Relaxed surfaces of Ca2ZrO4 (Pbam)

Miller indices refer to the conventional cell with roughly a = 5.7 Å, b = 9.9 Å, c = 3.3 Å. A slab's termination, or an adsorbate's site, needn't be the most stable one. Unless it was free, the lattice is the bulk crystal's, which may come from another functional.

A (010) slab with F added as an adsorbate (Ca8FO16Zr4, net moment 1 μB), relaxed in r2SCAN with the first 18 atoms held:
29
Lattice="-6.5774 0 0 -3.2887 -5.7163 0 0 0 23.7809" pbc="T T F"
O -8.222 -3.906 6.393
O -4.933 -3.906 6.393
Ca -6.577 -5.231 6.644
Ca -3.289 -5.231 6.644
O -6.577 -1.497 7.72
O -3.289 -1.497 7.72
Zr -4.933 -2.818 8.119
Zr -1.644 -2.818 8.119
O -6.577 -4.111 8.69
O -3.289 -4.111 8.69
Ca -6.577 -0.386 10.04
Ca -3.289 -0.386 10.04
O -4.933 -2.057 10.059
O -1.644 -2.057 10.059
O -8.222 -4.916 11.222
O -4.933 -4.916 11.222
Ca -6.577 -3.244 11.241
Ca -3.289 -3.244 11.241
O -6.57 -1.217 12.54
O -3.295 -1.217 12.54
Zr -4.933 -5.687 13.202
Zr -8.222 -5.647 13.155
O -6.578 -4.347 13.516
O -3.288 -4.347 13.517
O -1.644 -1.202 14.812
O -4.932 -0.998 14.833
Ca -6.488 -2.552 14.927
Ca -3.378 -2.554 14.93
F -4.935 -3.52 16.095

A (010) slab with F added as an adsorbate (Ca8FO16Zr4, net moment 1 μB), relaxed in HSE06+D4 with the first 18 atoms held:
29
Lattice="-6.5774 0 0 -3.2887 -5.7163 0 0 0 23.7809" pbc="T T F"
O -8.222 -3.906 6.393
O -4.933 -3.906 6.393
Ca -6.577 -5.231 6.644
Ca -3.289 -5.231 6.644
O -6.577 -1.497 7.72
O -3.289 -1.497 7.72
Zr -4.933 -2.818 8.119
Zr -1.644 -2.818 8.119
O -6.577 -4.111 8.69
O -3.289 -4.111 8.69
Ca -6.577 -0.386 10.04
Ca -3.289 -0.386 10.04
O -4.933 -2.057 10.059
O -1.644 -2.057 10.059
O -8.222 -4.916 11.222
O -4.933 -4.916 11.222
Ca -6.577 -3.244 11.241
Ca -3.289 -3.244 11.241
O -6.607 -1.207 12.545
O -3.232 -1.271 12.621
Zr -4.931 -5.632 13.1
Zr -8.257 -5.68 13.18
O -6.591 -4.366 13.434
O -3.315 -4.37 13.574
Ca -6.62 -2.506 14.696
O -1.908 -1.259 14.717
O -5.019 -1.038 14.812
Ca -3.593 -2.644 15.09
F -5.272 -3.597 16.042
